Relaxed surfaces of Y5C4Al3 (C2/m)

Miller indices refer to the conventional cell with roughly a = 11.8 Å, b = 3.6 Å, c = 11.3 Å, beta = 113.2°. A slab's termination, or an adsorbate's site, needn't be the most stable one. Unless it was free, the lattice is the bulk crystal's, which may come from another functional.

A (31-2) slab (12 Al, 16 C and 20 Y atoms), relaxed in r2SCAN:
48
Lattice="8.0707 0 0 0.1676 10.5 0 0 0 23.9917" pbc="T T F"
Y 1.486 3.116 7.764
Y 4.876 1.639 8.134
C 7.265 2.558 8.121
Al 6.637 4.379 8.14
Y 8.07 0.136 8.177
C 2.378 1.043 8.179
Al 4.049 5.153 8.23
Y 3.351 9.209 8.239
Y 6.736 7.608 8.313
C 0.997 8.21 8.308
C 5.792 9.807 8.279
Al 1.678 6.425 8.42
Y 7.272 2.503 10.522
Al 4.342 3.735 10.549
Y 2.456 1.02 10.625
C 4.893 1.89 10.621
Al 1.745 4.642 10.615
C 0.019 0.304 10.673
C 3.425 9.133 10.693
Y 5.844 9.955 10.721
C 6.647 7.498 10.762
Y 0.974 8.469 10.805
Al 7.267 5.683 10.878
Y 4.294 6.916 10.933
Y 4.818 1.855 13.058
Al 1.844 3.088 13.113
Y 0.068 0.302 13.186
C 2.465 1.273 13.23
C 1.022 8.466 13.319
Y 3.436 9.316 13.271
C 5.854 10.138 13.299
Al 7.366 4.129 13.377
Al 4.77 5.036 13.443
C 4.219 6.881 13.371
Y 6.656 7.751 13.367
Y 1.84 6.268 13.47
Al 7.434 2.346 15.571
C 0.044 0.561 15.683
Y 2.376 1.163 15.678
C 3.488 9.464 15.713
Al 5.063 3.618 15.762
C 6.734 7.728 15.813
Y 1.042 8.635 15.815
Y 5.929 10.062 15.752
Al 2.475 4.392 15.852
C 1.847 6.212 15.871
Y 4.236 7.132 15.858
Y 7.626 5.655 16.228

A (001) slab (6 Al, 8 C and 10 Y atoms), relaxed in r2SCAN with the first 13 atoms held:
24
Lattice="3.5928 0 0 -1.7964 6.0077 0 0 0 34.7133" pbc="T T F"
C 0 4.375 11.935
Y 0 0 12.777
C 1.796 1.633 13.619
Y 0 3.301 14.209
C 1.796 4.956 15.145
Y 1.796 0.483 15.718
Al 1.796 4.018 16.81
Al 0 2.311 17.903
Al 1.796 0.604 18.996
Y 1.796 4.139 20.089
C 0 5.673 20.661
Y 0 1.32 21.597
C 1.796 2.989 22.188
Al 1.796 3.72 7.923
Al 0 1.954 8.731
Y 0 5.548 9.834
C 0 1.044 10.428
Y 1.796 2.704 11.34
Y 0 4.626 23.021
C 0 0.253 23.916
Y 1.796 1.907 24.381
C 0 3.619 25.506
Y 1.796 5.093 25.958
Al 0 2.249 26.844
